Relaxed surfaces of Ba4Te3 (R-3m)

Miller indices refer to the conventional cell with roughly a = 4.9 Å, c = 48.5 Å. A slab's termination, or an adsorbate's site, needn't be the most stable one. Unless it was free, the lattice is the bulk crystal's, which may come from another functional.

A (0001) slab (4 Ba and 3 Te atoms), relaxed in r2SCAN+rVV10:
7
Lattice="4.9145 0 0 -2.4572 4.256 0 0 0 28.0343" pbc="T T F"
Ba 0 0 7.963
Te 0 2.837 9.921
Ba 2.457 1.419 11.999
Te 0 0 14.017
Ba 0 2.837 16.035
Te 2.457 1.419 18.113
Ba 0 0 20.071

A (10-17) slab (12 Ba and 9 Te atoms, net moment 0.4 μB), relaxed in r2SCAN+rVV10:
21
Lattice="4.9145 0 0 -2.4572 19.0255 0 0 0 23.935" pbc="T T F"
Te 2.457 0.746 8.119
Ba 2.457 17.382 8.199
Ba 0 3.216 8.295
Te 2.457 5.668 8.309
Ba 0 8.122 8.537
Te 2.457 10.607 8.594
Ba 0 13.014 8.806
Ba 2.457 0.442 11.631
Te 0 2.956 11.711
Ba 2.457 5.452 11.813
Te 0 7.92 11.962
Ba 2.457 10.406 12.108
Te 0 12.88 12.231
Ba 2.457 15.383 12.362
Ba 0 2.847 15.117
Te 2.457 5.233 15.333
Ba 0 7.731 15.385
Te 2.457 10.162 15.621
Ba 0 12.618 15.644
Ba 0 17.436 15.652
Te 2.457 15.079 15.888

A (10-11) slab (12 Ba and 9 Te atoms), relaxed in r2SCAN+rVV10:
21
Lattice="4.9145 0 0 -2.4572 16.2899 0 0 0 31.694" pbc="T T F"
Ba 0 9.632 8.691
Te 2.457 11.93 9.239
Ba 0 14.059 10.499
Te 2.457 16.247 11.58
Ba 2.457 10.202 12.306
Ba 2.457 2.057 12.842
Te 0 12.335 13.477
Te 0 4.245 13.998
Ba 2.457 14.521 14.648
Ba 2.457 6.325 15.168
Te 2.457 0.371 15.847
Ba 0 10.706 16.526
Ba 0 2.51 17.046
Te 2.457 12.786 17.695
Te 2.457 4.697 18.217
Ba 0 14.974 18.852
Ba 0 6.829 19.389
Te 0 0.785 20.113
Ba 2.457 2.972 21.195
Te 0 5.101 22.456
Ba 2.457 7.4 23.003

A (1 0 -1 10) slab (16 Ba and 12 Te atoms), relaxed in r2SCAN+rVV10:
28
Lattice="4.9145 0 0 0 21.5549 0 0 0 27.0565" pbc="T T F"
Ba 0 4.527 8.092
Te 2.457 2.133 8.154
Ba 0 21.195 8.508
Te 2.457 18.74 8.644
Ba 0 16.308 9.044
Te 2.457 13.831 9.265
Ba 0 11.484 9.713
Ba 2.457 7.448 11.154
Te 0 4.968 11.439
Ba 2.457 2.471 11.672
Te 0 0.005 11.905
Ba 2.457 19.08 12.139
Te 0 16.609 12.451
Ba 2.457 14.136 12.787
Ba 0 10.22 14.27
Te 2.457 7.748 14.606
Ba 0 5.276 14.918
Te 2.457 2.797 15.151
Ba 0 0.33 15.384
Te 2.457 19.388 15.618
Ba 0 16.908 15.902
Ba 2.457 12.872 17.344
Te 0 10.525 17.792
Ba 2.457 8.048 18.012
Te 0 5.616 18.413
Ba 2.457 3.161 18.548
Te 0 0.668 18.902
Ba 2.457 19.829 18.964

A (31-45) slab (36 Ba and 27 Te atoms), relaxed in r2SCAN+rVV10:
63
Lattice="16.4742 0 0 2.1991 17.5823 0 0 0 28.3896" pbc="T T F"
Ba 11.454 12.129 8.196
Te 13.078 9.264 8.482
Ba 14.936 6.419 9.07
Te 16.647 3.509 9.459
Ba 11.856 16.824 9.517
Te 13.762 14.028 9.644
Ba 1.976 0.691 10.158
Ba 15.488 11.071 10.245
Ba 10.354 3.906 10.626
Te 5.886 15.38 10.573
Te 17.281 8.169 10.673
Te 12.16 1.064 10.832
Ba 7.757 12.701 11.208
Ba 2.509 5.226 11.316
Ba 11.254 8.864 11.385
Ba 16.076 15.718 11.533
Te 4.33 2.354 11.844
Te 12.95 5.851 11.773
Te 17.884 12.824 11.934
Ba 14.754 2.921 12.331
Ba 8.265 17.012 12.426
Ba 3.119 9.88 12.518
Ba 11.847 13.587 12.694
Te 2.24 17.576 12.898
Te 4.935 6.984 13.023
Te 13.684 10.623 13.085
Ba 3.999 14.625 13.397
Ba 6.744 4.076 13.565
Ba 15.43 7.647 13.637
Ba 10.407 0.77 13.906
Te 5.809 11.657 13.897
Te 0.733 4.716 14.195
Ba 7.534 8.662 14.484
Te 14.33 15.358 14.493
Ba 2.51 1.785 14.752
Ba 11.197 5.356 14.825
Ba 16.14 12.389 14.992
Te 6.455 16.391 15.304
Te 13.005 2.448 15.367
Te 1.425 9.438 15.491
Ba 8.293 13.427 15.696
Ba 17.02 17.134 15.872
Ba 11.874 10.002 15.964
Ba 3.186 6.512 16.059
Te 13.61 7.078 16.545
Te 2.255 14.19 16.456
Te 4.99 3.581 16.617
Ba 4.063 11.297 16.857
Ba 6.686 0.568 17.004
Ba 15.431 4.206 17.074
Ba 12.382 14.313 17.181
Te 5.78 8.368 17.558
Te 0.659 1.263 17.717
Ba 7.586 5.526 17.764
Te 14.254 11.635 17.817
Ba 4.651 15.944 18.145
Ba 15.964 8.741 18.231
Te 6.377 12.986 18.746
Te 1.294 5.924 18.931
Ba 8.283 10.19 18.873
Ba 3.004 3.013 19.32
Te 4.863 0.168 19.907
Ba 8.685 14.886 20.193

A (20-25) slab (20 Ba and 15 Te atoms), relaxed in r2SCAN+rVV10 with the first 17 atoms held:
35
Lattice="4.9145 0 0 -2.4572 33.2222 0 0 0 29.8194" pbc="T T F"
Te 0 19.855 12.649
Te 0 32.313 12.831
Te 2.457 11.55 13.012
Ba 2.457 22.133 13.604
Ba 0 1.38 13.783
Ba 0 13.868 13.958
Ba 0 26.337 14.137
Te 2.457 3.698 14.728
Te 2.457 16.157 14.91
Te 2.457 28.615 15.091
Ba 0 5.976 15.683
Ba 0 18.446 15.862
Ba 0 30.933 16.037
Ba 2.457 10.181 16.216
Te 2.457 20.763 16.807
Te 0 0 16.989
Te 0 12.459 17.17
Ba 2.457 8.484 8.423
Te 0 10.8 8.825
Ba 2.457 13.026 9.901
Ba 2.457 25.524 10.429
Te 0 15.31 10.741
Te 0 27.791 10.899
Ba 2.457 17.545 11.774
Ba 0 9.314 12.026
Ba 2.457 30.041 12
Ba 2.457 2.272 17.82
Ba 0 23 17.793
Ba 2.457 14.768 18.045
Te 0 4.523 18.92
Te 0 17.003 19.078
Ba 2.457 6.79 19.39
Ba 2.457 19.287 19.918
Te 0 21.513 20.994
Ba 2.457 23.829 21.396

A (21-31) slab (28 Ba and 21 Te atoms), relaxed in r2SCAN+rVV10:
49
Lattice="13.0024 0 0 2.7862 16.2369 0 0 0 28.258" pbc="T T F"
Ba 7.682 10.249 8.227
Te 10.366 12.181 8.446
Ba 13.023 14.314 9.007
Te 12.972 0.079 9.322
Ba 3.117 10.013 9.889
Ba 2.613 2.155 9.976
Te 5.681 12.201 10
Te 5.322 4.166 10.315
Ba 8.471 14.204 10.527
Te 8.369 0.067 10.915
Ba 7.828 6.278 10.945
Ba 11.21 10.201 11.147
Ba 11.148 2.04 11.448
Te 14.034 12.217 11.493
Te 0.803 4.181 11.913
Ba 3.766 14.324 11.991
Ba 3.565 6.207 12.433
Te 3.736 0.112 12.488
Ba 6.551 10.162 12.804
Ba 6.479 2.199 12.913
Te 9.323 12.282 13.16
Te 9.268 4.269 13.398
Ba 12.1 14.336 13.649
Ba 12.047 6.329 13.929
Te 12.074 0.159 14.129
Ba 1.884 10.226 14.329
Ba 1.832 2.22 14.609
Te 4.663 12.287 14.86
Te 4.608 4.274 15.098
Ba 7.452 14.357 15.345
Ba 7.381 6.394 15.454
Te 7.409 0.206 15.77
Ba 10.366 10.348 15.825
Ba 10.165 2.231 16.268
Te 13.128 12.375 16.345
Te 12.899 4.339 16.765
Ba 2.783 14.516 16.81
Ba 2.721 6.354 17.111
Te 2.776 0.252 17.343
Ba 6.104 10.278 17.313
Ba 5.46 2.352 17.731
Te 8.609 12.389 17.943
Te 8.25 4.354 18.258
Ba 11.318 14.4 18.282
Ba 10.814 6.543 18.369
Te 11.176 0.24 18.936
Ba 0.908 2.242 19.251
Te 3.566 4.375 19.812
Ba 6.249 6.307 20.031

A (31-48) slab (36 Ba and 27 Te atoms), relaxed in r2SCAN+rVV10:
63
Lattice="17.7193 0 0 -6.8151 16.5305 0 0 0 27.3761" pbc="T T F"
Ba 13.841 8.959 8.258
Te -1.3 11.04 8.327
Ba 1.303 13.256 8.75
Te 3.981 15.365 8.989
Ba 13.376 1.017 9.522
Ba 9.063 8.943 9.45
Te 11.634 11.146 9.482
Te 16.091 3.11 9.767
Ba -3.375 13.268 9.965
Te -0.724 15.457 10.228
Ba 0.909 5.229 10.323
Ba 4.264 9.113 10.497
Te 6.933 11.295 10.555
Ba 8.792 1.043 10.706
Te 11.417 3.251 11.062
Ba 9.647 13.399 11.142
Ba -0.617 9.482 11.33
Ba 14.107 5.346 11.408
Te -5.416 15.568 11.463
Te 2.121 11.583 11.607
Ba 4.112 1.138 11.914
Ba 4.816 13.743 11.961
Te 6.744 3.333 12.27
Te 7.504 15.897 12.368
Ba 12.269 9.538 12.649
Ba 17.029 1.497 12.739
Ba 9.38 5.541 12.659
Te -2.715 11.739 12.949
Te 2.04 3.673 13.156
Ba 0.032 13.916 13.301
Ba 4.803 5.809 13.653
Ba 7.465 9.822 13.723
Te 2.726 16.081 13.688
Ba 12.235 1.716 14.075
Te 10.227 11.959 14.221
Te 14.982 3.892 14.427
Ba -4.762 14.134 14.637
Ba -0.001 6.093 14.727
Ba 2.888 10.09 14.717
Te -2.052 16.265 15.008
Te 5.523 12.299 15.106
Ba 7.451 1.888 15.415
Ba 8.155 14.493 15.462
Te 10.146 4.049 15.769
Te 17.683 0.063 15.914
Ba 12.885 6.15 16.046
Ba -1.84 10.285 15.968
Ba 2.621 2.233 16.235
Te 0.85 12.381 16.314
Ba 3.476 14.588 16.67
Te 5.334 4.336 16.821
Ba 8.003 6.519 16.88
Te 12.991 0.175 17.148
Ba 11.358 10.403 17.053
Ba 15.642 2.363 17.411
Te -3.823 12.522 17.609
Te 0.633 4.486 17.894
Ba 3.204 6.689 17.926
Ba -1.109 14.615 17.854
Te 8.286 0.266 18.387
Ba 10.964 2.376 18.626
Te 13.567 4.591 19.049
Ba -1.573 6.672 19.118

A (31-42) slab (36 Ba and 27 Te atoms, net moment 0.9 μB), relaxed in r2SCAN+rVV10 with the first 31 atoms held:
63
Lattice="16.4742 0 0 -2.9321 17.4751 0 0 0 29.3558" pbc="T T F"
Te 12.196 1.355 12.125
Te -1.466 9.429 12.32
Te 4.278 0.027 12.514
Ba 8.982 8.418 12.616
Ba 11.784 16.489 12.811
Ba 1.025 7.082 13.007
Ba 3.827 15.154 13.203
Te 11.463 6.07 13.304
Te -2.199 14.143 13.499
Te 3.545 4.741 13.694
Ba 8.249 13.132 13.795
Ba 13.983 3.728 13.99
Ba 0.292 11.797 14.186
Ba 6.026 2.393 14.382
Te 10.73 10.784 14.483
Te 0 1.382 14.678
Te 2.812 9.455 14.873
Ba 10.448 0.371 14.974
Ba 13.25 8.443 15.169
Ba -0.441 16.511 15.365
Ba 5.293 7.107 15.561
Te 9.997 15.498 15.662
Te -0.733 6.096 15.857
Te 2.079 14.17 16.052
Ba 9.715 5.085 16.153
Ba 12.517 13.157 16.348
Ba 1.758 3.75 16.544
Ba 4.56 11.822 16.74
Te 12.196 2.737 16.841
Te -1.466 10.811 17.036
Te 4.278 1.409 17.231
Ba 9.122 6.883 8.434
Te 11.539 4.606 8.703
Ba 14.118 2.406 9.485
Ba 8.277 11.634 9.519
Te 10.832 9.426 9.747
Te 0.057 0.056 10.002
Ba 13.265 7.031 10.558
Ba 7.484 16.264 10.726
Ba -0.399 15.265 10.814
Te 10.054 14.075 10.933
Te -0.669 4.753 11.14
Te 2.037 12.918 11.369
Ba 9.773 3.72 11.493
Ba 12.512 11.708 11.737
Ba 1.76 2.353 11.902
Ba 4.579 10.917 12.223
Ba 8.966 9.325 17.135
Ba 14.713 0.41 17.454
Ba 1.032 8.536 17.622
Ba 3.769 16.518 17.857
Te 11.505 7.323 17.985
Te -2.267 15.489 18.216
Te 3.48 6.168 18.42
Ba 13.94 4.975 18.542
Ba 6.05 3.983 18.644
Ba 0.276 13.212 18.794
Te -0.061 2.71 19.352
Te 2.705 10.822 19.613
Ba 2.353 0.362 19.87
Ba 5.253 8.595 19.869
Te 2.001 15.644 20.651
Ba 4.407 13.367 20.919

A (12-32) slab (28 Ba and 21 Te atoms, net moment 0.9 μB), relaxed in r2SCAN+rVV10 with the first 23 atoms held:
49
Lattice="13.0024 0 0 -5.5725 16.2634 0 0 0 29.4478" pbc="T T F"
Ba 10.216 1.569 12.183
Ba 7.43 13.74 12.45
Ba -2.786 9.629 12.715
Te 0 3.591 12.854
Te -2.786 15.733 13.119
Te 0 11.611 13.384
Ba 2.786 5.573 13.522
Ba 5.572 1.463 13.788
Ba 2.786 13.634 14.055
Ba 5.572 9.523 14.321
Te 8.359 3.485 14.459
Te 5.572 15.627 14.724
Te 8.359 11.505 14.989
Ba -1.857 5.467 15.127
Ba 0.929 1.357 15.393
Ba -1.857 13.528 15.66
Ba 0.929 9.417 15.926
Te 3.715 3.379 16.064
Te 0.929 15.521 16.329
Te 3.715 11.399 16.594
Ba 6.501 5.361 16.732
Ba 9.287 1.251 16.998
Ba 6.501 13.422 17.265
Ba -1.578 9.913 8.438
Te 1.074 11.915 8.678
Ba 3.716 14.068 9.426
Ba 6.707 9.729 9.918
Te 6.476 16.006 9.952
Te -3.669 11.848 10.151
Ba 1.758 1.713 10.764
Ba -0.838 13.775 10.919
Ba 1.911 9.778 11.22
Te 4.525 3.661 11.308
Te 1.857 15.846 11.516
Te 4.682 11.756 11.734
Ba 6.999 5.751 12.184
Ba 9.715 9.241 17.263
Te -0.965 3.227 17.71
Te -3.716 15.403 17.934
Te -0.812 11.329 18.137
Ba 1.801 5.211 18.226
Ba 4.55 1.218 18.525
Ba 1.956 13.279 18.685
Te 7.377 3.135 19.303
Ba 10.016 5.243 19.544
Te 4.667 15.247 19.495
Ba -0.002 0.922 20.022
Te 2.635 3.072 20.771
Ba 5.282 5.068 21.006

A (12-38) slab (28 Ba and 21 Te atoms), relaxed in r2SCAN+rVV10 with the first 29 atoms held:
49
Lattice="13.0024 0 0 3.715 16.7854 0 0 0 31.3683" pbc="T T F"
Ba 4.644 6.349 12.566
Te 9.287 12.674 12.574
Ba 14.86 10.435 13.091
Te 6.501 16.771 13.102
Te 7.43 8.167 13.601
Ba 12.074 14.503 13.612
Ba 5.572 1.803 14.137
Ba 13.002 5.938 14.121
Te 4.644 12.263 14.129
Ba 10.216 10.024 14.646
Te 14.86 16.36 14.657
Te 2.786 7.756 15.156
Ba 7.43 14.092 15.167
Ba 0.929 1.392 15.692
Ba 8.359 5.527 15.676
Te 13.002 11.852 15.684
Ba 5.572 9.613 16.201
Te 10.216 15.949 16.212
Te 11.145 7.345 16.711
Ba 15.789 13.681 16.722
Ba 9.287 0.981 17.247
Ba 3.715 5.116 17.231
Te 8.359 11.441 17.239
Ba 13.931 9.202 17.757
Te 5.572 15.537 17.768
Te 6.501 6.934 18.266
Ba 11.145 13.269 18.277
Ba 4.644 0.57 18.803
Te 3.715 11.03 18.795
Ba 5.781 7.537 8.362
Te 8.505 9.357 9.072
Ba 14.29 6.893 9.88
Ba 11.173 11.311 10.189
Te 3.777 9.073 10.521
Ba 9.227 6.729 11.134
Te 13.928 13.158 11.096
Ba 6.599 10.78 11.592
Te 12.105 8.562 11.957
Ba 3.666 14.956 12.243
Ba 9.337 8.749 19.125
Te 13.9 15.142 19.411
Ba 6.403 12.925 19.777
Ba 0.061 0.19 20.234
Te 12.077 10.546 20.272
Te 9.226 14.632 20.848
Ba 14.832 12.393 21.179
Ba 8 0.026 21.488
Te 4.497 14.347 22.296
Ba 7.221 16.167 23.006

A (10-14) slab (12 Ba and 9 Te atoms, net moment 0.2 μB), relaxed in r2SCAN+rVV10:
21
Lattice="4.9145 0 0 0 17.1916 0 0 0 27.8316" pbc="T T F"
Ba 0 5.966 8.292
Te 2.457 8.277 8.565
Ba 0 10.628 9.361
Te 2.457 12.988 9.885
Ba 0 15.329 10.624
Te 2.457 0.526 11.203
Ba 0 2.852 11.856
Ba 2.457 7.152 11.954
Te 0 9.557 12.616
Ba 2.457 11.988 13.26
Te 0 14.383 13.919
Ba 2.457 16.78 14.573
Te 0 2.012 15.232
Ba 2.457 4.414 15.863
Ba 0 8.726 15.989
Te 2.457 11.041 16.63
Ba 0 13.435 17.211
Te 2.457 15.772 17.952
Ba 0 0.941 18.482
Te 2.457 3.299 19.266
Ba 0 5.612 19.499

A (13-41) slab (36 Ba and 27 Te atoms), relaxed in r2SCAN+rVV10 with the first 35 atoms held:
63
Lattice="17.7193 0 0 7.4966 16.2328 0 0 0 30.2574" pbc="T T F"
Te 8.86 12.005 12.276
Ba 1.363 1.899 12.424
Ba 19.082 9.974 12.62
Te 19.082 16.09 12.769
Ba 11.586 5.972 12.917
Ba 11.586 14.048 13.113
Te 4.089 3.942 13.261
Te 21.808 11.977 13.456
Ba 14.312 1.87 13.605
Ba 14.312 9.946 13.8
Te 14.312 16.061 13.949
Ba 6.815 5.944 14.097
Ba 6.815 14.019 14.293
Te 17.038 3.913 14.441
Te 17.038 11.948 14.636
Ba 9.541 1.842 14.785
Ba 9.541 9.917 14.98
Te 9.541 16.033 15.129
Ba 19.764 5.915 15.277
Ba 19.764 13.991 15.473
Te 12.267 3.884 15.621
Te 12.267 11.919 15.816
Ba 4.771 1.813 15.965
Ba 4.771 9.889 16.16
Te 22.49 16.004 16.309
Ba 14.993 5.886 16.457
Ba 14.993 13.962 16.653
Te 7.497 3.856 16.801
Te 7.497 11.891 16.996
Ba 17.719 1.784 17.145
Ba 17.719 9.86 17.341
Te 17.719 15.975 17.489
Ba 10.223 5.858 17.637
Ba 10.223 13.933 17.833
Te 2.726 3.827 17.981
Ba 20.635 10.235 8.419
Te 23.303 12.148 8.871
Ba 15.846 9.84 9.706
Ba 8.176 14.266 9.789
Te 18.39 12.161 9.888
Te 3.41 0 10.453
Ba 11.084 9.951 10.675
Ba 21.146 14.098 10.86
Te 13.681 12.044 11.071
Ba 6.08 2.016 11.433
Ba 6.123 10.055 11.533
Te 23.828 16.179 11.578
Ba 16.417 14.004 12.016
Te 8.838 4.023 12.155
Te 20.467 11.809 18.102
Ba 12.888 1.828 18.242
Ba 5.463 5.777 18.724
Te 12.973 15.886 18.679
Ba 23.225 13.816 18.824
Te 15.624 3.788 19.186
Ba 8.159 1.734 19.397
Ba 18.221 5.881 19.582
Te 8.176 15.833 19.805
Te 10.915 3.671 20.37
Ba 3.41 1.566 20.469
Ba 13.459 5.992 20.552
Te 6.002 3.684 21.387
Ba 8.67 5.597 21.838

A (21-34) slab (28 Ba and 21 Te atoms), relaxed in r2SCAN+rVV10:
49
Lattice="13.0024 0 0 -1.8575 16.3692 0 0 0 26.9551" pbc="T T F"
Ba 3.981 9.624 8.234
Te 6.612 11.649 8.209
Ba 9.282 13.803 8.551
Te -0.969 15.837 8.688
Ba 3.529 1.6 9.154
Te 6.277 3.653 9.265
Ba 8.887 5.706 9.734
Te 1.929 11.745 9.748
Ba -0.714 9.54 9.786
Ba 4.723 13.795 10.121
Te 7.416 15.951 10.286
Ba 12.065 1.6 10.628
Te 1.707 3.795 10.907
Ba 4.454 5.843 11.14
Ba 7.511 9.928 11.063
Te 10.307 11.976 11.24
Ba 0.045 14.088 11.515
Te 2.796 16.165 11.843
Ba 7.396 1.901 12.063
Te 10.191 3.981 12.38
Ba 2.771 10.021 12.734
Ba -0.058 6.13 12.769
Te 5.588 12.139 12.953
Ba 8.38 14.267 13.19
Te 0 0 13.478
Ba 2.765 2.102 13.765
Te 5.557 4.23 14.002
Ba 8.374 6.348 14.221
Ba 11.203 10.239 14.186
Te 0.954 12.388 14.575
Ba 3.749 14.468 14.892
Te 8.349 0.204 15.112
Ba 11.1 2.281 15.44
Te 0.838 4.394 15.715
Ba 6.691 10.526 15.815
Ba 3.634 6.442 15.893
Te 9.438 12.574 16.048
Ba -0.92 14.769 16.327
Te 3.729 0.418 16.669
Ba 6.421 2.574 16.834
Te 9.216 4.624 17.207
Ba 11.859 6.829 17.17
Ba 2.258 10.663 17.221
Te 4.868 12.716 17.69
Ba 7.616 14.769 17.801
Te 12.114 0.532 18.267
Ba 1.863 2.566 18.404
Te 4.533 4.72 18.746
Ba 7.164 6.746 18.721

A (12-35) slab (28 Ba and 21 Te atoms), relaxed in r2SCAN+rVV10 with the first 27 atoms held:
49
Lattice="13.0024 0 0 -0.9287 16.448 0 0 0 30.4912" pbc="T T F"
Te 3.715 2.292 12.21
Ba 0.929 8.315 12.661
Ba 11.145 12.432 12.798
Ba 9.287 0.083 12.932
Ba 6.501 4.2 13.068
Te 3.715 10.222 13.52
Te 0.929 14.35 13.658
Te 12.074 2.03 13.797
Ba 9.287 8.053 14.248
Ba 6.501 12.17 14.385
Ba 3.715 16.269 14.519
Ba 1.857 3.938 14.656
Te 12.074 9.96 15.107
Te 9.287 14.088 15.246
Te 7.43 1.768 15.384
Ba 4.644 7.791 15.836
Ba 1.857 11.908 15.972
Ba 12.074 16.006 16.106
Ba 10.216 3.675 16.243
Te 7.43 9.698 16.694
Te 4.644 13.826 16.833
Te 2.786 1.506 16.971
Ba 0 7.528 17.423
Ba 10.216 11.645 17.559
Ba 7.43 15.744 17.693
Ba 5.572 3.413 17.83
Te 2.786 9.436 18.281
Ba 2.083 9.081 8.405
Te 4.777 11.036 8.862
Ba 7.463 13.041 9.816
Ba 10.529 8.49 10.01
Te 0.024 10.803 10.358
Te 10.215 14.96 10.555
Ba 5.58 8.619 11.142
Ba 2.87 12.621 11.267
Ba 0.878 0.409 11.525
Te 8.406 10.487 11.865
Te 5.583 14.611 12.077
Te -0.011 13.565 18.415
Te 11.098 1.241 18.626
Ba 5.623 11.319 18.966
Ba 2.703 15.555 19.224
Ba 0.921 3.109 19.349
Te 8.36 13.216 19.936
Te 6.477 0.926 20.134
Ba 8.975 3.239 20.481
Ba 11.112 15.135 20.675
Te 1.724 0.692 21.629
Ba 4.418 2.648 22.086

A (13-44) slab (36 Ba and 27 Te atoms, net moment 1.1 μB), relaxed in r2SCAN+rVV10 with the first 34 atoms held:
63
Lattice="17.1916 0 0 5.6195 16.8046 0 0 0 29.9049" pbc="T T F"
Ba 16.209 6.077 12.211
Te 16.604 13.85 12.403
Ba 11.417 4.805 12.6
Ba 9.989 13.188 12.606
Te 4.802 4.143 12.802
Ba 5.197 11.916 12.995
Te 17.192 2.874 13.19
Ba 17.614 10.638 13.386
Te 12.389 1.606 13.578
Ba 5.774 0.944 13.781
Ba 12.822 9.366 13.775
Te 6.207 8.703 13.977
Ba 6.602 16.476 14.17
Te 18.596 7.435 14.365
Ba 19.019 15.198 14.56
Te 13.794 6.166 14.753
Ba 14.227 13.926 14.949
Ba 7.179 5.504 14.956
Te 7.612 13.264 15.152
Ba 2.387 4.232 15.345
Te 20.001 11.995 15.54
Ba 14.804 2.954 15.735
Te 15.199 10.727 15.928
Ba 10.012 1.682 16.124
Ba 8.584 10.064 16.13
Te 3.397 1.02 16.327
Ba 3.792 8.792 16.519
Te 21.406 16.556 16.715
Ba 16.209 7.515 16.91
Te 16.604 15.287 17.103
Ba 11.417 6.243 17.299
Ba 9.989 14.625 17.305
Te 4.802 5.58 17.502
Ba 5.197 13.353 17.694
Ba 11.501 3.136 8.393
Te 12.407 0.026 9.015
Ba 12.534 7.871 9.651
Te 13.883 4.726 10.049
Ba 19.123 13.704 10.073
Ba 14.106 12.355 10.647
Te 20.079 10.515 10.905
Ba 14.848 1.478 11.138
Te 15.193 9.245 11.197
Ba 10.095 0.287 11.514
Te 9.161 16.184 11.914
Ba 3.908 7.349 11.995
Te 21.391 15.08 12.039
Te 17.211 4.358 17.956
Ba 17.61 12.086 18.005
Te 12.324 3.047 18.203
Ba 5.727 2.321 18.38
Te 6.191 10.194 18.737
Ba 1.078 1.16 18.793
Te 18.561 8.853 19.106
Ba 18.921 16.631 19.052
Ba 7.099 7.034 19.558
Te 7.572 14.713 19.837
Ba 2.433 5.61 19.958
Te 19.892 13.482 20.159
Ba 8.933 11.613 20.337
Te 3.476 2.478 20.925
Ba 3.648 10.41 20.97
Ba 10.077 16.134 21.495
